Relaxed surfaces of NbPd7 (C2/m)

Miller indices refer to the conventional cell with roughly a = 9.6 Å, b = 5.6 Å, c = 4.8 Å, beta = 109.5°. A slab's termination, or an adsorbate's site, needn't be the most stable one. Unless it was free, the lattice is the bulk crystal's, which may come from another functional.

A (001) slab (3 Nb and 21 Pd atoms), relaxed in r2SCAN with the first 8 atoms held:
24
Lattice="5.5622 0 0 -2.7626 4.8276 0 0 0 26.085" pbc="T T F"
Pd -1.362 2.408 11.942
Pd -2.716 4.801 11.892
Pd 0.033 4.813 11.942
Pd 1.388 2.421 11.993
Pd 1.417 0.791 14.193
Pd 4.198 0.791 14.193
Nb 0.035 3.205 14.193
Pd 2.816 3.205 14.193
Pd 1.394 0.777 7.486
Pd 4.185 0.799 7.454
Pd 0.004 3.223 7.489
Pd 2.818 3.232 7.486
Nb -1.385 4.029 9.605
Pd 0.001 1.611 9.712
Pd 2.783 1.611 9.69
Pd 1.402 4.026 9.712
Pd -1.327 3.995 16.426
Pd 0.026 1.587 16.457
Pd 2.797 1.603 16.502
Pd 1.435 4.017 16.457
Nb 1.449 2.385 18.463
Pd -1.319 2.391 18.749
Pd 0.069 4.785 18.749
Pd -2.695 4.789 18.772

A (100) slab (3 Nb and 21 Pd atoms), relaxed in r2SCAN with the first 8 atoms held:
24
Lattice="4.7833 0 0 0 5.5807 0 0 0 26.1497" pbc="T T F"
Pd 1.615 2.79 11.918
Pd 1.542 0 12.016
Pd 3.97 1.395 11.967
Pd 3.97 4.185 11.967
Nb 0 0 14.231
Pd 2.392 1.39 14.231
Pd 0 2.79 14.231
Pd 2.392 4.191 14.231
Pd 4.776 0 7.47
Pd 2.406 1.404 7.488
Pd 4.776 2.79 7.454
Pd 2.406 4.177 7.488
Nb 3.136 2.79 9.573
Pd 3.158 0 9.723
Pd 0.757 1.408 9.721
Pd 0.757 4.173 9.721
Pd 3.238 0 16.466
Pd 0.816 1.388 16.522
Pd 3.191 2.79 16.546
Pd 0.816 4.193 16.522
Nb 1.7 2.79 18.558
Pd 1.645 0 18.791
Pd 4.029 1.408 18.811
Pd 4.029 4.172 18.811
